Relaxed structures: C2/m Ga2O3(100) on Pnma Mg2SiO4(100)

3 cells of Ga2O3(100) on 2 of Mg2SiO4(100), with [001] along [010]; the film is strained by +4.0% and +2.3% in the plane and −3.3% along its normal. The learned potential PET-MAD placed the film on the substrate, for up to three pairs of terminations. DFT then relaxed up to 6 Å on each side of the interface, with the rest of the substrate held and the rest of the film rigid, and the same atoms of each slab alone.

The interface (48 Ga, 32 Mg, 136 O and 16 Si atoms), relaxed in r2SCAN+rVV10:
232
Lattice="0 5.9408 0 -9.4787 0 0 0 0 56" pbc="T T F"
Mg -7.301 4.458 6.986
Mg -2.562 4.458 6.986
O -8.155 0.153 7.2
O -3.416 0.153 7.2
O -8.153 2.82 7.202
O -3.414 2.82 7.202
Si -7.503 1.486 7.875
Si -2.764 1.486 7.875
O -5.915 1.486 8.033
O -1.175 1.486 8.033
O -6.012 4.456 8.378
O -1.272 4.456 8.378
Mg -4.775 0.046 8.863
Mg -0.036 0.046 8.863
Mg -4.774 2.926 8.863
Mg -0.035 2.926 8.863
O -8.211 1.485 9.394
O -3.471 1.485 9.394
O -8.364 4.456 9.778
O -3.624 4.456 9.778
Si -6.756 4.456 9.883
Si -2.016 4.456 9.883
O -6.049 3.16 10.568
O -1.31 3.16 10.568
O -6.048 5.751 10.571
O -1.308 5.751 10.571
Mg -7.089 1.485 11.113
Mg -2.35 1.485 11.113
Mg -9.43 4.456 11.683
Mg -4.69 4.456 11.683
O -8.416 0.187 12.289
O -3.677 0.187 12.289
O -8.416 2.784 12.289
O -3.677 2.784 12.289
Si -9.132 1.485 12.992
O -6.008 1.485 13.017
Si -4.392 1.485 12.992
O -1.268 1.485 13.017
O -5.793 4.456 13.394
O -1.053 4.456 13.394
Mg -7.109 0 13.943
Mg -2.37 0 13.943
Mg -7.109 2.97 13.943
Mg -2.37 2.97 13.943
O -8.425 1.485 14.493
O -3.686 1.485 14.493
O -8.21 4.456 14.87
Si -5.087 4.456 14.895
O -3.471 4.456 14.87
Si -0.347 4.456 14.895
O -5.802 3.157 15.598
O -1.063 3.157 15.598
O -5.802 5.754 15.598
O -1.063 5.754 15.598
Mg -4.78 1.485 16.206
Mg -0.041 1.485 16.206
Mg -7.15 4.456 16.739
Mg -2.41 4.456 16.739
O -8.172 0.187 17.347
O -3.432 0.187 17.347
O -8.172 2.784 17.347
O -3.432 2.784 17.347
Si -7.456 1.485 18.05
O -5.841 1.485 18.075
Si -2.717 1.485 18.05
O -1.101 1.485 18.075
O -6.056 4.456 18.452
O -1.316 4.456 18.452
Mg -4.739 0 19.001
Mg 0 0 19.001
Mg -4.739 2.97 19.001
Mg 0 2.97 19.001
O -8.162 1.485 19.55
O -3.423 1.485 19.55
O -8.377 4.456 19.928
O -3.638 4.456 19.928
Si -6.762 4.456 19.953
Si -2.022 4.456 19.953
O -6.046 3.157 20.655
O -1.307 3.157 20.655
O -6.046 5.754 20.655
O -1.307 5.754 20.655
Mg -2.337 1.489 21.238
Mg -7.056 1.476 21.275
Mg -9.438 4.44 21.827
Mg -4.74 4.462 21.849
O -3.714 0.207 22.337
O -3.709 2.788 22.327
O -8.394 0.153 22.438
O -8.4 2.759 22.384
Si -9.113 1.464 23.075
Si -4.404 1.5 23.055
O -1.245 1.496 23.111
O -6.013 1.498 23.201
O -1.027 4.409 23.568
O -5.871 4.401 23.685
Mg -2.352 0.002 23.991
Mg -2.413 3.04 23.982
Mg -7.2 3.02 24.079
Mg -7.132 5.914 24.255
O -3.603 1.525 24.501
O -8.429 1.508 24.606
O -3.467 4.529 24.732
O -8.319 4.393 25.093
Si -5.002 4.543 25.106
Si -0.451 4.482 25.137
O -1.122 5.85 25.661
O -5.635 5.893 25.744
O -1.255 3.188 25.84
Mg -0.259 1.526 26.022
Mg -4.558 1.485 26.141
O -5.384 3.255 26.058
O -3.339 1.76 27.682
O -0.156 1.809 27.924
Ga -1.938 3.253 27.904
O -3.52 4.459 27.926
O -6.712 2.002 27.957
Ga -5.272 3.504 28.016
O -0.287 4.416 28.046
O -6.814 4.596 28.094
Ga -8.223 3.246 28.268
Ga -3.432 0.214 28.737
Ga -0.292 0.165 28.835
Ga -6.673 0.359 28.809
O -1.891 0.229 29.747
O -5.034 0.28 29.699
O -8.226 0.285 29.831
O -1.925 3.115 29.865
O -5.088 3.178 29.905
O -8.244 3.158 30.118
Ga -3.495 3.193 30.85
Ga -0.407 3.176 30.949
Ga -6.615 3.199 30.981
Ga -5.052 0.124 31.641
Ga -8.232 0.06 31.69
Ga -1.919 0.11 31.664
O -3.489 4.849 31.686
O -0.365 4.84 31.744
O -6.609 1.537 31.825
O -0.379 1.53 31.831
O -3.496 1.557 31.798
O -6.617 4.865 31.753
O -8.232 0.329 33.604
O -5.072 0.329 33.604
O -1.913 0.329 33.604
O -8.232 2.973 33.696
O -5.072 2.973 33.696
O -1.912 2.973 33.696
Ga -6.652 1.77 33.757
Ga -3.492 1.77 33.757
Ga -0.333 1.77 33.757
Ga -8.231 4.629 34.519
Ga -5.072 4.629 34.519
Ga -1.912 4.629 34.519
O -6.652 4.683 35.5
O -3.492 4.683 35.5
O -0.332 4.683 35.5
O -6.651 1.625 35.661
O -3.492 1.625 35.661
O -0.332 1.625 35.661
Ga -8.231 1.68 36.641
Ga -5.072 1.68 36.641
Ga -1.912 1.68 36.641
Ga -6.652 4.54 37.404
Ga -3.492 4.54 37.404
Ga -0.332 4.54 37.404
O -8.231 3.338 37.463
O -5.072 3.338 37.463
O -1.912 3.338 37.463
O -8.231 0.038 37.557
O -5.071 0.038 37.557
O -1.912 0.038 37.557
O -6.652 4.779 39.348
O -3.492 4.779 39.348
O -0.333 4.779 39.348
O -6.652 1.481 39.441
O -3.492 1.481 39.441
O -0.333 1.481 39.441
Ga -8.232 0.279 39.502
Ga -5.072 0.279 39.502
Ga -1.913 0.279 39.502
Ga -6.652 3.138 40.264
Ga -3.492 3.138 40.264
Ga -0.332 3.138 40.264
O -8.231 3.192 41.245
O -5.072 3.192 41.245
O -1.912 3.192 41.245
O -8.231 0.134 41.405
O -5.071 0.134 41.405
O -1.912 0.134 41.405
Ga -6.651 0.189 42.386
Ga -3.492 0.189 42.386
Ga -0.332 0.189 42.386
Ga -8.231 3.049 43.149
Ga -5.072 3.049 43.149
Ga -1.912 3.049 43.149
O -6.652 1.847 43.208
O -3.492 1.847 43.208
O -0.332 1.847 43.208
O -6.651 4.488 43.302
O -3.492 4.488 43.302
O -0.332 4.488 43.302
O -8.232 3.274 45.082
O -5.073 3.274 45.082
O -1.913 3.274 45.082
O -8.234 5.88 45.157
O -5.074 5.88 45.157
O -1.914 5.88 45.157
Ga -6.654 4.699 45.273
Ga -3.495 4.699 45.273
Ga -0.335 4.699 45.273
Ga -8.232 1.608 45.919
Ga -5.072 1.608 45.919
Ga -1.913 1.608 45.919
O -6.652 1.639 46.869
O -3.492 1.639 46.869
O -0.333 1.639 46.869
O -6.65 4.569 47.201
O -3.491 4.569 47.201
O -0.331 4.569 47.201
Ga -8.23 4.584 48.204
Ga -5.071 4.584 48.204
Ga -1.911 4.584 48.204
Ga -6.652 1.622 48.745
Ga -3.492 1.622 48.745
Ga -0.332 1.622 48.745
O -8.229 0.36 48.985
O -5.069 0.36 48.985
O -1.91 0.36 48.985
O -8.231 2.874 49
O -5.072 2.874 49
O -1.912 2.874 49

The strained slab of C2/m Ga2O3(100) alone (48 Ga and 72 O atoms), relaxed in r2SCAN+rVV10:
120
Lattice="0 5.9408 0 -9.4787 0 0 0 0 34.56" pbc="T T F"
O -6.692 1.929 6.748
O -3.532 1.928 6.748
O -0.373 1.929 6.748
O -6.692 4.446 6.764
O -3.533 4.447 6.764
O -0.373 4.446 6.764
Ga -8.272 3.184 6.995
Ga -5.112 3.184 6.995
Ga -1.953 3.184 6.995
Ga -6.692 0.22 7.542
Ga -3.532 0.221 7.542
Ga -0.373 0.22 7.542
O -8.272 0.234 8.543
O -5.112 0.234 8.543
O -1.953 0.234 8.543
O -8.272 3.165 8.869
O -5.113 3.165 8.869
O -1.953 3.165 8.869
Ga -6.692 3.196 9.819
Ga -3.533 3.196 9.819
Ga -0.373 3.196 9.819
Ga -8.272 0.104 10.47
Ga -5.113 0.105 10.47
Ga -1.953 0.105 10.47
O -6.692 4.866 10.578
O -3.533 4.866 10.578
O -0.373 4.866 10.578
O -6.693 1.527 10.651
O -3.533 1.527 10.651
O -0.373 1.527 10.651
O -8.272 0.316 12.432
O -5.113 0.316 12.432
O -1.953 0.316 12.432
O -8.272 2.959 12.525
O -5.112 2.959 12.525
O -1.953 2.959 12.525
Ga -6.692 1.757 12.586
Ga -3.533 1.757 12.586
Ga -0.373 1.757 12.586
Ga -8.272 4.616 13.348
Ga -5.112 4.616 13.348
Ga -1.953 4.616 13.348
O -6.692 4.67 14.329
O -3.532 4.67 14.329
O -0.373 4.67 14.329
O -6.692 1.612 14.49
O -3.532 1.612 14.49
O -0.372 1.612 14.49
Ga -8.272 1.667 15.47
Ga -5.112 1.667 15.47
Ga -1.952 1.667 15.47
Ga -6.692 4.527 16.233
Ga -3.532 4.527 16.233
Ga -0.373 4.527 16.233
O -8.272 3.325 16.292
O -5.112 3.325 16.292
O -1.952 3.325 16.292
O -8.271 0.025 16.386
O -5.112 0.025 16.386
O -1.952 0.025 16.386
O -6.692 4.766 18.177
O -3.533 4.766 18.177
O -0.373 4.766 18.177
Ga -8.272 0.266 18.331
Ga -5.112 0.266 18.331
Ga -1.953 0.266 18.331
O -6.692 1.468 18.269
O -3.533 1.468 18.269
O -0.373 1.468 18.269
Ga -6.692 3.124 19.093
Ga -3.532 3.124 19.093
Ga -0.373 3.124 19.093
O -8.272 3.179 20.073
O -5.112 3.179 20.073
O -1.952 3.179 20.073
O -8.271 0.121 20.234
O -5.112 0.121 20.234
O -1.952 0.121 20.234
Ga -6.692 0.176 21.214
Ga -3.532 0.176 21.214
Ga -0.373 0.176 21.214
O -6.692 1.834 22.036
O -3.532 1.834 22.036
O -0.373 1.834 22.036
Ga -8.272 3.036 21.977
Ga -5.112 3.036 21.977
Ga -1.953 3.036 21.977
O -6.691 4.475 22.131
O -3.532 4.475 22.131
O -0.372 4.475 22.131
O -8.273 3.261 23.911
O -5.113 3.261 23.911
O -1.954 3.261 23.911
O -8.274 5.867 23.985
O -5.114 5.867 23.985
O -1.955 5.867 23.985
Ga -6.695 4.686 24.102
Ga -3.535 4.686 24.102
Ga -0.375 4.686 24.102
Ga -8.272 1.595 24.748
Ga -5.113 1.595 24.748
Ga -1.953 1.595 24.748
O -6.692 1.626 25.698
O -3.533 1.626 25.698
O -0.373 1.626 25.698
O -6.691 4.556 26.029
O -3.531 4.556 26.029
O -0.372 4.556 26.029
Ga -8.271 4.571 27.033
Ga -5.111 4.571 27.033
Ga -1.952 4.571 27.033
Ga -6.692 1.609 27.574
Ga -3.532 1.609 27.574
Ga -0.373 1.609 27.574
O -8.269 0.347 27.814
O -5.11 0.347 27.814
O -1.95 0.347 27.814
O -8.271 2.861 27.828
O -5.112 2.861 27.828
O -1.952 2.861 27.828
